Relaxed surfaces of Sr17Ti14O45 (Pmm2)

Miller indices refer to the conventional cell with roughly a = 32.2 Å, b = 3.9 Å, c = 7.8 Å. A slab's termination, or an adsorbate's site, needn't be the most stable one. Unless it was free, the lattice is the bulk crystal's, which may come from another functional.

A (101) slab (90 O, 34 Sr and 28 Ti atoms), relaxed in r2SCAN+U with the first 71 atoms held:
152
Lattice="3.9122 0 0 0 33.1571 0 0 0 30.6316" pbc="T T F"
Sr 1.956 9.431 11.912
O 0 17.442 11.974
Sr 1.956 25.495 12.032
O 0 0.4 12.194
O 0 7.594 12.342
Ti 0 15.542 12.43
O 1.956 15.534 12.421
O 0 23.633 12.464
O 1.956 31.631 12.55
Ti 0 31.699 12.542
Sr 1.956 5.862 12.746
O 0 13.62 12.83
Sr 1.956 21.704 12.949
O 0 29.717 12.891
O 1.956 11.723 13.343
Ti 0 11.741 13.364
O 0 19.8 13.394
Ti 0 27.874 13.458
O 1.956 27.85 13.459
O 0 9.842 13.904
Sr 1.956 17.903 13.871
Sr 1.956 0.577 14.028
O 0 25.967 13.963
Ti 0 7.902 14.316
O 1.956 7.903 14.283
O 0 15.967 14.324
Ti 0 24.069 14.39
O 1.956 24.056 14.372
O 0 5.935 14.543
O 0 32.01 14.463
Sr 1.956 14.114 14.792
O 0 22.155 14.818
Sr 1.956 30.18 14.922
O 0 12.274 15.218
Ti 0 20.264 15.307
O 1.956 20.261 15.296
O 0 28.396 15.336
Sr 0 3.754 15.591
O 0 1.336 15.659
Sr 1.956 10.328 15.709
O 0 18.359 15.739
Sr 1.956 26.419 15.82
O 0 8.256 16.194
Ti 0 16.462 16.236
O 1.956 16.465 16.213
O 0 24.489 16.281
O 1.956 32.624 16.329
Ti 0 32.641 16.358
O 0 14.58 16.726
Sr 1.956 22.621 16.742
O 1.956 4.041 16.774
Sr 1.956 6.556 16.777
O 0 30.728 16.881
O 1.956 12.674 17.14
Ti 0 12.653 17.151
O 0 20.722 17.194
O 1.956 28.798 17.244
Ti 0 28.792 17.271
O 0 10.755 17.49
Sr 1.956 18.827 17.663
O 0 26.878 17.657
Sr 1.956 1.807 17.929
Ti 0 8.833 18.089
O 1.956 8.897 18.064
O 0 16.955 18.109
O 0 0.03 18.189
Ti 0 24.985 18.182
O 1.956 24.989 18.171
O 0 7.022 18.63
Sr 1.956 15.029 18.583
O 0 23.088 18.647
O 1.956 18.733 7.406
Sr 0 1.666 7.541
Ti 0 18.299 7.745
O 0 16.586 8.086
Sr 1.956 8.223 8.342
Sr 1.956 24.353 8.498
O 0 32.747 8.531
O 0 6.442 8.606
O 1.956 14.671 8.578
O 1.956 2.337 8.677
Ti 0 14.596 8.716
O 0 22.58 8.673
O 1.956 30.786 8.704
Ti 0 30.917 8.853
O 0 12.758 9.094
O 1.956 10.715 9.214
O 0 28.827 9.207
Sr 1.956 4.642 9.307
Sr 1.956 20.813 9.274
O 1.956 26.748 9.28
O 0 18.959 9.403
Ti 0 10.892 9.549
O 0 8.943 9.643
Ti 0 27.083 9.651
O 0 24.979 9.872
Sr 1.956 16.954 10.132
Sr 1.956 0.043 10.247
Ti 0 6.924 10.471
O 1.956 7.08 10.492
O 0 15.137 10.451
Ti 0 23.119 10.593
O 1.956 23.116 10.595
O 0 31.172 10.627
O 0 5.131 10.996
Sr 1.956 13.218 11.015
O 0 21.207 11.041
Sr 1.956 29.392 11.12
O 0 11.188 11.325
O 1.956 19.298 11.4
O 0 27.285 11.436
Ti 0 19.36 11.632
Sr 1.956 31.048 18.781
O 0 13.06 18.953
O 1.956 21.182 19.11
O 0 29.18 19.088
Ti 0 21.207 19.253
O 0 19.276 19.495
Sr 1.956 11.428 19.616
Sr 1.956 27.457 19.705
O 0 2.33 19.752
O 0 9.512 19.879
O 1.956 17.415 20.017
O 0 25.551 20.016
O 1.956 0.366 20.126
Ti 0 17.367 20.131
Ti 0 0.316 20.21
O 0 15.506 20.384
Sr 1.956 7.627 20.462
O 0 31.642 20.471
O 1.956 13.695 20.902
Sr 1.956 23.431 20.87
O 1.956 29.804 21.014
O 0 21.472 21.054
Ti 0 13.596 21.257
Sr 1.956 19.641 21.311
Ti 0 29.679 21.35
Sr 1.956 2.385 21.377
O 0 11.722 21.464
O 0 27.846 21.575
Ti 0 9.735 21.736
O 1.956 9.831 21.821
O 0 17.895 21.919
Ti 0 25.864 21.851
O 1.956 25.992 21.941
O 0 0.866 22.048
O 0 7.933 21.959
Sr 1.956 15.883 22.302
O 0 24.167 22.334
Sr 1.956 31.926 22.43
O 0 14.45 22.798
O 0 30.557 22.892

A (102) slab (135 O, 51 Sr and 42 Ti atoms), relaxed in r2SCAN+U with the first 84 atoms held:
228
Lattice="3.9122 0 0 0 64.9175 0 0 0 26.9733" pbc="T T F"
Ti 0 17.406 11.274
Ti 0 49.865 11.28
O 0 15.463 11.48
O 0 47.922 11.514
Sr 1.956 30.933 11.58
O 1.956 13.527 11.73
Ti 0 45.983 11.744
O 1.956 45.976 11.735
Sr 1.956 63.687 11.718
Ti 0 13.522 11.751
O 0 29.17 11.81
O 0 61.891 11.769
O 0 44.026 11.916
O 0 11.595 12.018
Sr 1.956 59.78 12.043
Sr 1.956 27.299 12.052
Ti 0 9.631 12.215
O 1.956 9.654 12.207
Ti 0 42.098 12.227
O 1.956 42.083 12.204
O 0 7.707 12.33
O 0 25.478 12.254
O 0 57.786 12.266
Sr 1.956 23.458 12.504
O 0 40.149 12.541
Sr 1.956 55.913 12.513
Ti 0 5.728 12.7
O 1.956 5.794 12.683
O 0 21.488 12.736
O 0 36.194 12.719
Ti 0 38.174 12.723
O 1.956 38.179 12.69
O 0 54.013 12.725
O 0 3.866 13.025
Sr 1.956 19.579 12.976
Sr 1.956 52.042 12.98
O 0 17.64 13.202
O 0 50.098 13.2
O 0 31.496 13.288
Sr 1.956 15.703 13.446
Sr 0 33.906 13.504
Sr 1.956 48.159 13.451
O 0 63.901 13.617
O 0 13.792 13.67
O 1.956 29.562 13.735
O 0 46.183 13.675
O 1.956 61.947 13.746
Ti 0 62.015 13.746
Ti 0 29.575 13.766
Sr 1.956 11.823 13.915
Sr 1.956 44.288 13.923
O 0 60.006 13.86
O 0 27.613 14.062
O 0 42.41 14.131
O 0 9.802 14.155
Ti 0 25.645 14.223
O 1.956 25.655 14.197
Ti 0 58.109 14.208
O 1.956 58.085 14.207
Sr 1.956 7.986 14.394
O 0 23.699 14.382
Sr 1.956 40.421 14.391
O 0 56.156 14.487
O 0 6.111 14.607
O 0 38.305 14.629
Ti 0 21.758 14.682
O 1.956 21.763 14.671
O 1.956 34.052 14.712
Ti 0 54.221 14.689
O 1.956 54.211 14.669
Sr 1.956 4.344 14.805
O 0 19.82 14.922
O 0 52.271 14.89
Sr 1.956 36.55 15.01
O 1.956 17.875 15.139
O 1.956 50.334 15.143
Ti 0 17.877 15.16
Ti 0 50.335 15.154
O 0 15.934 15.394
O 0 48.393 15.36
Sr 1.956 63.863 15.46
O 1.956 13.987 15.615
O 0 29.903 15.648
O 1.956 46.456 15.61
O 1.956 13.473 7.617
O 1.956 45.914 7.621
Sr 1.956 62.661 7.77
Ti 0 12.982 7.899
O 0 28.876 7.863
Ti 0 45.452 7.917
O 0 61.076 7.859
O 0 11.271 8.024
Sr 1.956 30.454 8.005
O 0 43.739 8.103
O 1.956 9.265 8.259
Sr 1.956 26.733 8.34
O 1.956 41.777 8.29
Ti 0 9.046 8.426
O 0 24.904 8.368
Ti 0 41.539 8.408
O 0 57.401 8.388
Sr 1.956 59.211 8.361
O 0 39.787 8.46
O 0 7.286 8.622
O 1.956 5.244 8.776
O 0 21.082 8.849
Sr 1.956 22.939 8.808
O 1.956 37.808 8.803
O 0 53.475 8.848
Sr 1.956 55.438 8.81
Ti 0 37.664 8.934
Ti 0 5.116 8.982
O 0 3.334 9.313
O 0 17.177 9.326
Sr 1.956 19.107 9.278
O 0 35.943 9.343
O 0 49.593 9.336
Sr 1.956 51.607 9.284
O 0 63.378 9.262
Sr 0 0.962 9.397
O 0 13.435 9.64
O 0 30.956 9.611
O 0 45.938 9.641
Sr 1.956 15.364 9.682
Sr 1.956 47.867 9.673
Ti 0 28.983 9.868
O 1.956 28.974 9.866
Ti 0 61.512 9.87
O 1.956 61.462 9.854
Sr 1.956 11.246 10.048
O 0 27.079 9.99
Sr 1.956 43.708 10.053
O 0 9.528 10.189
O 0 41.855 10.227
O 0 59.566 10.155
Ti 0 25.108 10.303
O 1.956 25.15 10.308
Ti 0 57.597 10.313
O 1.956 57.597 10.32
Sr 1.956 7.374 10.484
Sr 1.956 39.897 10.453
O 0 55.661 10.51
O 0 23.229 10.579
O 1.956 0.982 10.663
O 0 5.542 10.733
O 0 38.19 10.709
Ti 0 21.252 10.774
O 1.956 21.285 10.776
Ti 0 53.735 10.761
O 1.956 53.725 10.775
Sr 1.956 36.244 10.906
O 0 19.345 11.004
O 0 51.789 11.03
Sr 1.956 3.477 11.126
O 1.956 17.43 11.262
O 1.956 49.861 11.273
Ti 0 14.078 15.749
Ti 0 46.583 15.738
O 0 62.024 15.675
O 0 12.02 15.779
Sr 1.956 31.814 15.891
O 0 44.479 15.858
O 1.956 10.11 16.108
O 0 25.804 16.148
Sr 1.956 27.839 16.051
O 1.956 42.542 16.098
O 0 58.397 16.146
Sr 1.956 60.209 16.062
Ti 0 10.163 16.192
Ti 0 42.654 16.166
O 0 40.604 16.258
O 0 8.197 16.397
O 1.956 6.284 16.53
Sr 1.956 23.953 16.513
Sr 1.956 56.402 16.513
O 0 22.064 16.603
Ti 0 38.727 16.626
O 1.956 38.722 16.579
O 0 54.453 16.623
O 0 4.304 16.714
Ti 0 6.228 16.657
Sr 1.956 20.07 16.974
O 0 36.791 16.965
Sr 1.956 52.54 16.976
O 0 18.203 17.065
O 0 50.634 17.064
O 0 64.276 17.105
O 0 31.824 17.41
Ti 0 30.019 17.539
Ti 0 62.378 17.5
Sr 1.956 12.302 17.616
O 0 14.029 17.579
O 1.956 29.925 17.63
Sr 1.956 44.833 17.611
O 0 46.504 17.575
O 1.956 62.436 17.599
Sr 1.956 16.124 17.752
O 0 28.003 17.766
Sr 1.956 48.64 17.811
O 0 60.521 17.914
Ti 0 26.099 17.985
O 1.956 26.114 18.048
O 0 42.718 18.047
Ti 0 58.532 18.007
O 1.956 58.593 18.046
Sr 1.956 8.436 18.071
O 0 10.379 18.055
Sr 1.956 40.962 18.076
O 0 56.697 18.302
O 0 24.229 18.375
Sr 0 1.298 18.535
Sr 1.956 4.631 18.514
O 0 6.441 18.528
Ti 0 22.238 18.464
O 1.956 22.319 18.503
Sr 1.956 37.22 18.467
O 0 38.971 18.545
Ti 0 54.668 18.471
O 1.956 54.776 18.504
O 0 20.442 18.808
O 0 52.883 18.832
Ti 0 18.352 18.939
Ti 0 50.827 18.945
O 1.956 2.387 18.989
O 1.956 18.49 18.975
O 1.956 50.938 18.954
O 0 16.615 19.224
O 0 49.084 19.259

A (101) slab (90 O, 34 Sr and 28 Ti atoms), relaxed in r2SCAN+U with the first 66 atoms held:
152
Lattice="3.9122 0 0 0 33.1571 0 0 0 30.5861" pbc="T T F"
Ti 0 7.902 11.95
Ti 0 24.069 12.024
O 0 32.01 12.096
O 0 5.935 12.176
Sr 1.956 14.114 12.426
O 0 22.155 12.451
Sr 1.956 30.18 12.555
O 0 12.274 12.852
Ti 0 20.264 12.94
O 1.956 20.261 12.929
O 0 28.396 12.969
Sr 0 3.754 13.224
O 0 1.336 13.292
Sr 1.956 10.328 13.343
O 0 18.359 13.372
Sr 1.956 26.419 13.454
O 0 8.256 13.827
O 1.956 16.465 13.847
Ti 0 16.462 13.869
O 0 24.489 13.915
Ti 0 32.641 13.991
O 1.956 32.624 13.962
O 1.956 4.041 14.407
Sr 1.956 6.556 14.41
O 0 14.58 14.359
Sr 1.956 22.621 14.376
O 0 30.728 14.514
Ti 0 12.653 14.784
O 1.956 12.674 14.774
O 0 20.722 14.828
Ti 0 28.792 14.904
O 1.956 28.798 14.877
O 0 10.755 15.124
Sr 1.956 18.827 15.296
O 0 26.878 15.29
Sr 1.956 1.807 15.562
Ti 0 8.833 15.722
O 1.956 8.897 15.698
O 0 16.955 15.742
O 0 0.03 15.822
Ti 0 24.985 15.815
O 1.956 24.989 15.804
Sr 1.956 15.029 16.217
O 0 7.022 16.264
O 0 23.088 16.281
Sr 1.956 31.122 16.342
O 0 13.049 16.691
Ti 0 21.187 16.744
O 1.956 21.182 16.724
O 0 29.168 16.797
Sr 1.956 11.274 17.141
O 0 19.284 17.204
Sr 1.956 27.337 17.261
O 0 2.242 17.423
O 0 9.437 17.572
Ti 0 17.385 17.659
O 1.956 17.377 17.651
O 0 25.475 17.694
O 1.956 0.317 17.779
Ti 0 0.385 17.772
Sr 1.956 7.705 17.975
O 0 15.462 18.059
O 0 31.559 18.12
Sr 1.956 23.547 18.178
O 1.956 13.566 18.572
O 0 21.643 18.624
O 1.956 7.239 7.834
Sr 1.956 16.732 7.874
O 1.956 23.425 7.889
O 0 15.032 8.1
Sr 1.956 32.853 8.148
Ti 0 6.889 8.195
Ti 0 23.021 8.232
O 0 31.209 8.231
O 0 21.298 8.607
O 0 5.299 8.837
Sr 1.956 13.105 8.802
O 1.956 19.275 8.828
Sr 1.956 29.267 8.92
O 0 11.291 9.082
Ti 0 19.346 9.161
O 0 27.332 9.186
O 0 17.47 9.255
O 0 0.333 9.692
Sr 1.956 9.508 9.652
Sr 1.956 25.634 9.732
O 0 7.761 9.769
O 0 23.685 9.888
Ti 0 15.458 9.997
O 1.956 15.544 10.004
O 1.956 31.578 10.198
Ti 0 31.656 10.196
Sr 1.956 5.714 10.469
O 0 13.653 10.488
O 0 29.694 10.544
Sr 1.956 21.693 10.649
O 0 19.782 10.909
Ti 0 11.715 11.006
O 1.956 11.742 10.972
O 1.956 27.82 11.087
Ti 0 27.869 11.089
O 0 9.819 11.489
O 0 25.902 11.541
Sr 1.956 17.807 11.625
Sr 1.956 0.628 11.752
O 1.956 7.882 11.751
O 0 16.099 11.841
O 1.956 23.978 11.824
O 1.956 29.712 18.637
Ti 0 13.544 18.693
Ti 0 29.645 18.755
O 0 11.74 19.209
Sr 1.956 19.94 19.226
O 0 27.858 19.255
Sr 1.956 2.583 19.356
O 1.956 9.792 19.462
O 0 17.802 19.539
Ti 0 9.754 19.649
O 1.956 25.941 19.634
O 0 0.64 19.697
O 0 7.824 19.756
Ti 0 25.867 19.795
O 0 24.003 19.96
Sr 1.956 15.981 20.073
Sr 1.956 31.984 20.116
O 0 14.27 20.44
O 1.956 22.189 20.507
O 0 30.378 20.538
Ti 0 22.105 20.819
O 0 3.082 20.884
O 0 20.187 21.006
Sr 1.956 12.011 21.345
Ti 0 18.292 21.34
O 1.956 18.335 21.374
Ti 0 1.185 21.458
O 0 9.952 21.466
Sr 1.956 28.065 21.465
O 1.956 1.312 21.561
Sr 1.956 8.207 21.568
O 0 26.206 21.59
Sr 1.956 24.333 21.948
O 0 16.568 22.022
O 0 32.68 22.229
Ti 0 14.519 22.296
O 1.956 14.665 22.346
Sr 0 4.895 22.409
O 1.956 6.079 22.436
O 0 22.906 22.384
Ti 0 30.623 22.39
O 1.956 30.781 22.432
O 0 12.803 22.697
O 0 28.936 22.856

A (011) slab (135 O, 51 Sr and 42 Ti atoms), relaxed in r2SCAN+U with the first 91 atoms held:
228
Lattice="8.7408 0 0 0 32.2226 0 0 0 25.8957" pbc="T T F"
Sr 2.597 2.719 11.191
O 6.974 4.232 11.194
Sr 2.625 6.384 11.204
O 6.973 8.367 11.193
Sr 2.613 10.251 11.198
O 6.974 12.167 11.194
Sr 2.614 14.159 11.199
O 6.975 16.111 11.194
Sr 2.614 18.063 11.199
O 6.974 20.055 11.194
Sr 2.613 21.971 11.198
O 6.973 23.855 11.193
Sr 2.625 25.838 11.204
O 6.974 27.99 11.194
Sr 2.597 29.503 11.191
O 8.628 6.355 12.021
O 8.628 25.867 12.021
O 0.091 2.459 12.123
Ti 0.002 4.347 12.079
O 4.363 4.34 12.074
O 4.352 8.274 12.069
Ti 8.732 8.28 12.074
O 0.028 10.253 12.092
Ti -0.001 12.198 12.078
O 4.354 12.195 12.07
O 8.708 14.158 12.062
O 4.351 16.111 12.068
Ti 8.734 16.111 12.075
O 8.708 18.065 12.062
Ti -0.001 20.025 12.078
O 4.354 20.028 12.07
O 0.028 21.97 12.092
O 4.352 23.948 12.069
Ti 8.732 23.943 12.074
Ti 0.002 27.876 12.079
O 4.363 27.882 12.074
O 0.091 29.763 12.123
O 5.714 0 12.75
O 1.736 4.497 12.947
O 1.733 8.216 12.945
O 1.731 12.235 12.945
O 1.731 16.111 12.944
O 1.731 19.987 12.945
O 1.733 24.007 12.945
O 1.736 27.725 12.947
Sr 6.247 2.443 13.017
Sr 6.114 6.361 12.951
Sr 6.116 10.256 12.952
Sr 6.113 14.156 12.95
Sr 6.113 18.067 12.95
Sr 6.116 21.967 12.952
Sr 6.114 25.862 12.951
Sr 6.247 29.779 13.017
O 3.299 2.366 13.729
O 3.299 29.857 13.729
Ti 3.517 4.331 13.838
O 7.859 4.414 13.824
Ti 3.499 8.287 13.829
O 7.853 8.303 13.821
O 3.43 10.238 13.795
Ti 3.488 12.201 13.824
O 7.846 12.206 13.818
O 3.492 14.154 13.826
Ti 3.494 16.111 13.827
O 7.849 16.111 13.819
O 3.492 18.069 13.826
Ti 3.488 20.022 13.824
O 7.846 20.017 13.818
O 3.43 21.985 13.795
Ti 3.499 23.936 13.829
O 7.853 23.919 13.821
O 7.859 27.808 13.824
Ti 3.517 27.892 13.838
O 3.568 6.314 13.864
O 3.568 25.909 13.864
Sr 3.75 0 13.955
Sr 0.846 2.719 14.689
O 5.223 4.232 14.692
Sr 0.874 6.384 14.703
O 5.222 8.367 14.692
Sr 0.862 10.251 14.697
O 5.223 12.167 14.692
Sr 0.863 14.159 14.697
O 5.224 16.111 14.692
Sr 0.863 18.063 14.697
O 5.223 20.055 14.692
Sr 0.862 21.971 14.697
O 5.222 23.855 14.692
Sr 0.874 25.838 14.703
O 5.223 27.99 14.692
Sr 0.846 29.503 14.689
O 0.979 3.359 7.774
O 1.015 28.916 7.818
O 1.395 25.596 7.93
Sr 4.735 6.314 7.964
O 1.462 6.639 7.971
O 1.558 21.935 7.961
Sr 4.669 21.904 7.951
Sr 4.745 25.957 7.956
O 1.44 10.325 8.142
O 1.432 18.137 8.138
O 1.47 14.209 8.185
Ti 1.67 4.733 8.546
Ti 1.697 23.816 8.512
O 6.084 23.898 8.54
Ti 1.663 27.505 8.542
Ti 1.76 8.424 8.589
Ti 1.784 12.223 8.615
Ti 1.786 16.073 8.607
Ti 1.741 19.952 8.563
O 6.227 4.538 8.663
O 6.211 8.112 8.663
O 6.317 12.19 8.718
O 6.315 16.126 8.721
O 6.194 20.253 8.659
O 6.227 27.658 8.664
O 3.37 23.915 9.082
Sr 7.865 2.447 9.239
O 3.372 4.575 9.182
O 3.354 20.093 9.241
O 3.373 27.611 9.185
O 7.569 0.009 9.317
O 3.375 8.253 9.252
Sr 7.891 29.893 9.273
Sr 7.618 10.243 9.428
O 3.319 12.212 9.391
O 3.322 16.143 9.384
Sr 7.653 14.13 9.462
Sr 7.628 18.01 9.452
Sr 7.704 21.934 9.615
Sr 7.695 25.902 9.65
Sr 7.691 6.343 9.653
O 0.744 16.161 10.048
O 0.761 20.087 10.044
O 0.786 23.831 10.043
O 0.788 8.354 10.088
O 0.744 12.226 10.06
O 0.84 4.596 10.177
Ti 5.301 12.179 10.195
Ti 5.299 16.019 10.201
O 0.841 27.583 10.169
O 5.021 2.396 10.289
Ti 5.317 4.227 10.287
Ti 5.3 8.327 10.322
O 5.153 10.231 10.306
O 5.175 14.157 10.324
O 5.187 18.113 10.313
Ti 5.292 19.919 10.346
O 5.041 22.021 10.299
O 5.16 25.822 10.315
Ti 5.329 28.04 10.293
O 5.032 29.83 10.263
Sr 5.558 0.038 10.391
O 5.138 6.347 10.361
Ti 5.297 23.923 10.414
O 6.939 29.774 15.394
O 7.099 2.399 15.451
O 2.594 4.254 15.521
O 2.52 8.418 15.494
O 7.02 10.267 15.538
O 2.507 12.219 15.504
O 6.938 14.152 15.54
O 2.502 16.1 15.492
O 6.972 18.038 15.503
O 2.532 19.88 15.479
O 7.026 21.976 15.549
O 2.566 24.027 15.492
O 6.862 25.935 15.505
O 6.806 6.324 15.553
O 2.59 27.94 15.576
Ti 6.957 4.409 15.712
Ti 6.929 8.215 15.744
Ti 6.923 12.168 15.662
Ti 6.922 16.147 15.662
Ti 6.962 20.119 15.749
Ti 6.851 27.805 15.75
Ti 7.035 23.92 15.869
O 4.094 0 16.348
O 8.719 19.883 16.444
O 0.067 24.096 16.395
Sr 4.342 29.686 16.404
O 0.654 31.374 16.408
Sr 4.41 2.605 16.461
O 8.737 4.358 16.457
O 8.702 8.32 16.473
O 8.69 12.243 16.524
O 8.691 16.075 16.507
O 0.002 28.078 16.603
Sr 4.411 10.214 16.71
Sr 4.457 14.143 16.733
Sr 4.428 18.087 16.711
Sr 4.515 25.631 16.772
O 1.692 21.943 17.136
Ti 1.909 4.407 17.232
O 1.799 6.323 17.195
Ti 1.877 8.238 17.202
Ti 1.868 20.041 17.191
Ti 1.87 23.823 17.209
Ti 1.712 27.749 17.232
O 6.178 4.1 17.331
Sr 4.646 6.35 17.309
O 6.132 8.471 17.346
Ti 1.894 12.191 17.257
Ti 1.903 16.113 17.256
O 6.152 19.833 17.338
Sr 4.66 21.917 17.258
O 6.097 23.915 17.333
O 5.969 28.084 17.291
O 1.556 2.385 17.378
O 6.239 12.197 17.381
O 6.246 16.118 17.382
O 1.507 10.289 17.483
O 1.517 14.158 17.545
O 1.517 17.996 17.508
O 1.967 25.992 17.452
Sr 7.795 30.152 17.466
Sr 7.928 2.401 17.626
Sr 2.236 0.035 17.706
Sr 7.838 10.198 17.883
Sr 7.833 14.158 17.852
Sr 7.835 18.101 17.888
O 3.455 12.214 18.01
O 3.475 16.081 17.987
O 3.406 4.285 18.132
O 3.363 8.342 18.114
O 3.347 19.953 18.1
O 3.346 23.841 18.139
O 2.443 29.148 18.074

A (102) slab (135 O, 51 Sr and 42 Ti atoms), relaxed in r2SCAN+U with the first 76 atoms held:
228
Lattice="3.9122 0 0 0 64.9175 0 0 0 26.8819" pbc="T T F"
Sr 0 0.976 11.638
Sr 1.956 15.229 11.585
Sr 1.956 47.691 11.58
O 0 13.254 11.809
O 0 30.972 11.751
O 0 45.78 11.804
O 1.956 29.018 11.88
Ti 0 29.086 11.88
O 1.956 61.55 11.869
Ti 0 61.563 11.901
O 0 27.076 11.995
Sr 1.956 43.811 12.05
Sr 1.956 11.359 12.057
O 0 59.601 12.196
O 0 9.481 12.265
Ti 0 25.18 12.343
O 1.956 25.156 12.341
O 0 41.79 12.29
O 1.956 57.643 12.331
Ti 0 57.634 12.357
Sr 1.956 7.491 12.525
Sr 1.956 39.974 12.528
O 0 55.687 12.516
O 0 23.227 12.621
O 0 38.099 12.741
O 1.956 1.123 12.846
O 0 5.376 12.763
Ti 0 21.292 12.823
O 1.956 21.281 12.803
Ti 0 53.746 12.816
O 1.956 53.751 12.806
Sr 1.956 36.332 12.939
O 0 19.342 13.024
Sr 1.956 3.62 13.144
O 0 51.808 13.056
Ti 0 17.406 13.288
O 1.956 17.405 13.277
Ti 0 49.865 13.294
O 1.956 49.863 13.273
O 0 15.463 13.494
O 0 47.922 13.528
Sr 1.956 30.933 13.594
O 1.956 13.527 13.744
O 1.956 45.976 13.749
Sr 1.956 63.687 13.732
Ti 0 13.522 13.765
O 0 29.17 13.824
Ti 0 45.983 13.758
O 0 61.891 13.783
O 0 44.026 13.93
O 0 11.595 14.032
Sr 1.956 27.299 14.066
Sr 1.956 59.78 14.057
Ti 0 9.631 14.228
O 1.956 9.654 14.221
Ti 0 42.098 14.241
O 1.956 42.083 14.218
O 0 7.707 14.344
O 0 25.478 14.268
O 0 57.786 14.28
Sr 1.956 23.458 14.518
Sr 1.956 55.913 14.527
O 0 40.149 14.555
Ti 0 5.728 14.713
O 1.956 5.794 14.697
O 0 36.194 14.732
Ti 0 38.174 14.737
O 1.956 38.179 14.704
O 0 54.013 14.739
O 0 21.488 14.75
O 0 3.866 15.039
Sr 1.956 19.579 14.989
Sr 1.956 52.042 14.994
O 0 17.64 15.216
O 0 50.098 15.214
O 0 31.496 15.302
Sr 0 32.89 7.246
O 0 12.834 7.907
Sr 1.956 14.498 7.941
O 1.956 28.901 7.863
O 0 45.127 7.91
Sr 1.956 46.92 7.94
O 1.956 60.96 7.984
O 0 62.898 8.044
Ti 0 28.519 8.092
O 0 58.989 8.099
Ti 0 61.099 8.081
O 0 26.784 8.334
Sr 1.956 43.28 8.348
O 0 8.974 8.408
Sr 1.956 10.783 8.352
O 1.956 24.788 8.4
O 0 41.387 8.382
Ti 0 24.592 8.543
O 1.956 32.961 8.504
O 1.956 57.069 8.456
Ti 0 57.245 8.513
O 0 22.79 8.606
O 0 5.21 8.731
O 0 55.142 8.699
Sr 1.956 7.105 8.815
Sr 1.956 39.492 8.818
O 1.956 20.865 8.909
O 0 37.326 8.891
O 1.956 53.177 8.91
O 1.956 16.869 9
Ti 0 20.802 9.006
O 1.956 49.156 9.02
Ti 0 53.377 8.995
Sr 1.956 3.685 9.052
O 0 18.919 9.081
O 0 51.229 9.102
O 0 15.079 9.408
Ti 0 17.032 9.398
Sr 1.956 35.656 9.438
O 0 47.354 9.387
Ti 0 49.497 9.407
Sr 1.956 62.924 9.645
O 0 29.13 9.8
Ti 0 12.979 9.885
O 1.956 13.094 9.881
O 1.956 45.431 9.88
Ti 0 45.467 9.869
O 0 61.059 9.931
Sr 1.956 30.894 9.959
O 0 11.143 10.062
O 0 43.529 10.138
Sr 1.956 59.309 10.111
Sr 1.956 26.77 10.18
O 1.956 9.205 10.331
O 0 24.864 10.341
Ti 0 41.6 10.309
O 1.956 41.582 10.325
O 0 57.427 10.346
Ti 0 9.132 10.38
O 0 39.641 10.462
O 0 7.247 10.619
Sr 1.956 22.945 10.622
Sr 1.956 55.521 10.565
O 0 3.328 10.687
O 1.956 5.336 10.781
O 0 21.081 10.797
Ti 0 37.711 10.786
O 1.956 37.746 10.811
O 0 53.426 10.824
Ti 0 5.247 10.896
O 0 35.761 11.136
Sr 1.956 51.692 11.089
O 0 17.198 11.174
Sr 1.956 19.15 11.159
O 0 49.532 11.211
O 0 63.514 11.353
O 0 63.975 15.447
Sr 0 34.014 15.633
Sr 1.956 48.367 15.628
O 0 13.816 15.655
Sr 1.956 15.791 15.687
O 0 46.169 15.693
O 1.956 29.565 15.756
O 1.956 62.032 15.772
Ti 0 29.563 15.855
O 0 60.07 15.934
Ti 0 62.109 15.886
O 0 9.855 16.148
Sr 1.956 11.76 16.086
O 0 27.674 16.069
Sr 1.956 44.343 16.051
O 1.956 25.743 16.224
O 0 42.428 16.152
O 1.956 58.14 16.234
Ti 0 58.139 16.326
O 0 23.794 16.413
Ti 0 25.616 16.353
Sr 1.956 40.442 16.519
O 0 56.202 16.503
O 0 6.252 16.553
Sr 1.956 7.84 16.586
O 0 38.42 16.639
O 1.956 21.895 16.67
O 1.956 54.272 16.705
Ti 0 21.691 16.829
Ti 0 54.198 16.816
O 0 19.914 16.921
O 1.956 33.862 16.858
O 0 52.32 16.881
Sr 1.956 3.215 17.078
O 1.956 18.017 17.133
O 1.956 50.426 17.171
Sr 1.956 64.416 17.219
O 0 1.139 17.356
O 0 15.936 17.443
Sr 1.956 31.56 17.368
Sr 1.956 36.558 17.42
O 0 48.35 17.426
Ti 0 13.896 17.527
Ti 0 17.756 17.463
Ti 0 46.473 17.524
Ti 0 50.332 17.484
O 1.956 14.023 17.556
O 1.956 46.443 17.59
O 0 29.956 17.697
Sr 1.956 60.318 17.725
O 0 62.226 17.719
O 0 12.117 17.815
Sr 1.956 27.711 17.769
O 0 44.541 17.91
Ti 0 9.972 18.035
Ti 0 42.611 17.998
O 1.956 10.167 18.073
O 1.956 42.624 18.063
O 0 25.966 18.194
Sr 1.956 56.372 18.209
O 0 58.413 18.177
O 0 4.154 18.304
Sr 1.956 23.787 18.274
O 0 40.719 18.271
Ti 0 5.898 18.357
O 0 8.251 18.372
Ti 0 38.723 18.502
O 1.956 6.138 18.565
O 0 22.181 18.643
O 1.956 38.805 18.569
O 0 54.504 18.661
Sr 1.956 19.835 18.821
O 0 36.917 18.769
Sr 1.956 52.481 18.773
O 0 18.45 19.114
O 0 50.96 19.119
